Relaxed surfaces of CuInAgGaS4 (I-4)

Miller indices refer to the conventional cell with roughly a = 5.6 Å, c = 10.8 Å. A slab's termination, or an adsorbate's site, needn't be the most stable one. Unless it was free, the lattice is the bulk crystal's, which may come from another functional.

A (101) slab (3 Ag, 3 Cu, 3 Ga, 3 In and 12 S atoms), relaxed in r2SCAN+rVV10 with the first 10 atoms held:
24
Lattice="5.6101 0 0 -2.8051 6.045 0 0 0 28.6584" pbc="T T F"
S 1.588 5.277 11.519
Cu 2.805 3.442 12.17
S 1.378 1.704 12.633
Ag 0 5.813 13.412
S -1.588 3.952 14.048
In 0 2.14 14.654
S 4.232 0.231 15.447
Ga 2.805 4.512 15.897
S 1.588 2.673 16.489
Cu 2.805 0.838 17.139
S 1.069 4.252 7.372
Cu 2.646 5.472 8.086
Ag 2.59 2.804 8.67
S 1.322 0.58 9.115
In 0.1 4.711 9.574
S 4.27 2.848 10.465
Ga 0.005 1.054 10.936
S -1.438 5.147 17.611
Ag 0.129 3.343 18.472
S 4.127 1.392 18.931
In 2.803 5.518 19.674
Ga 2.452 1.754 20.345
S 1.441 3.698 20.597
S 1.553 0.109 21.438

A (101) slab (3 Ag, 3 Cu, 3 Ga, 3 In and 12 S atoms), relaxed in r2SCAN+rVV10 with the first 10 atoms held:
24
Lattice="5.6101 0 0 -2.8051 6.045 0 0 0 28.6724" pbc="T T F"
Ag 2.805 2.372 11.533
S 1.217 0.51 12.17
In 0 4.743 12.776
S 4.232 2.834 13.568
Ga 0 1.07 14.018
S 1.588 5.277 14.61
Cu 2.805 3.442 15.26
S 1.378 1.704 15.724
Ag 0 5.813 16.503
S -1.588 3.952 17.139
S 1.335 3.19 7.264
In 2.437 1.441 8.449
S -1.49 5.34 8.426
Ga 0.009 3.736 8.976
S 4.491 1.819 9.703
Cu -2.721 5.964 10.239
S 1.353 4.317 10.763
In 0.007 2.158 17.745
S 4.273 0.203 18.498
Ga 2.898 4.524 19.069
S 1.702 2.587 19.555
Cu 2.497 0.437 19.783
Ag -0.003 3.767 20.665
S -1.762 5.277 20.956

A (102) slab (6 Ag, 6 Cu, 6 Ga, 6 In and 24 S atoms), relaxed in r2SCAN+rVV10 with the first 16 atoms held:
48
Lattice="5.6101 0 0 0 15.5109 0 0 0 24.34" pbc="T T F"
S 4.183 5.6 11.074
S 4.022 1.549 11.197
Ag 0 3.517 11.191
Cu 0 7.394 11.191
S 4.393 9.341 11.163
Ga 0 11.272 11.191
In 0 15.15 11.191
S 4.232 13.087 11.33
S 1.378 11.326 13.01
Ga 2.805 1.488 13.128
In 2.805 5.365 13.128
S 1.217 7.276 13.134
Ag 2.805 9.243 13.128
Cu 2.805 13.121 13.128
S 1.588 15.067 13.099
S 1.427 3.303 13.266
S 4.421 13.352 6.869
S 4.017 9.701 7.026
S 4.156 1.511 7.246
S 4.052 5.52 7.344
Ag 5.255 7.755 7.743
Ga 5.272 15.123 7.728
Cu 5.148 11.461 7.79
In 5.21 3.538 8.079
Ag 3.094 13.233 9
In 2.875 9.51 9.135
S 1.398 15.32 9.147
Cu 2.891 1.609 9.165
Ga 2.803 5.646 9.236
S 1.7 3.576 9.29
S 1.238 11.424 9.286
S 1.447 7.422 9.395
S 4.203 1.564 14.949
S 4.391 5.249 15.049
In 5.604 10.96 15.035
S 4.17 13.062 14.989
Cu 0.225 3.425 15.228
Ga 0.067 7.173 15.17
S 4.21 8.985 15.18
Ag 0.159 15.063 15.247
Cu 2.365 9.137 16.391
Ga 2.502 12.992 16.429
In 2.339 1.474 16.536
Ag 2.361 5.177 16.539
S 1.247 7.341 17.019
S 1.506 11.11 17.014
S 1.021 3.241 17.332
S 1.582 14.773 17.363

A (112) slab (4 Ag, 4 Cu, 4 Ga, 4 In and 16 S atoms), relaxed in r2SCAN+rVV10 with the first 12 atoms held:
32
Lattice="6.6641 0 0 0 7.9339 0 0 0 27.1398" pbc="T T F"
Cu 0 0 11.285
Ag 3.332 1.983 11.285
In 0 3.967 11.285
Ga 3.332 5.95 11.285
S 6.615 0.149 13.575
S 3.328 5.837 13.565
S 3.151 2.097 13.804
S 6.479 3.818 13.758
In 4.303 0 14.472
Ga 0.971 1.983 14.472
Cu 4.303 3.967 14.472
Ag 0.971 5.95 14.472
S 4.577 3.609 7.131
S 4.815 0.017 7.247
S 1.209 2.085 7.19
Ga 5.767 1.973 8.052
Ag 5.119 5.673 8.196
In 2.731 0.568 8.289
Cu 2.692 3.396 8.287
S 5.722 1.873 10.373
S 2.294 4.138 10.354
S 5.518 6.071 10.649
S 2.146 7.765 10.56
S 4.199 3.942 16.613
S 1.019 1.987 16.83
S 3.938 7.67 16.934
Ag 5.261 1.778 17.148
Cu 1.69 7.779 17.086
S 0.445 5.967 17.216
Ga 4.865 5.721 17.847
In 2.092 4.195 17.881
S 3.558 5.242 19.626
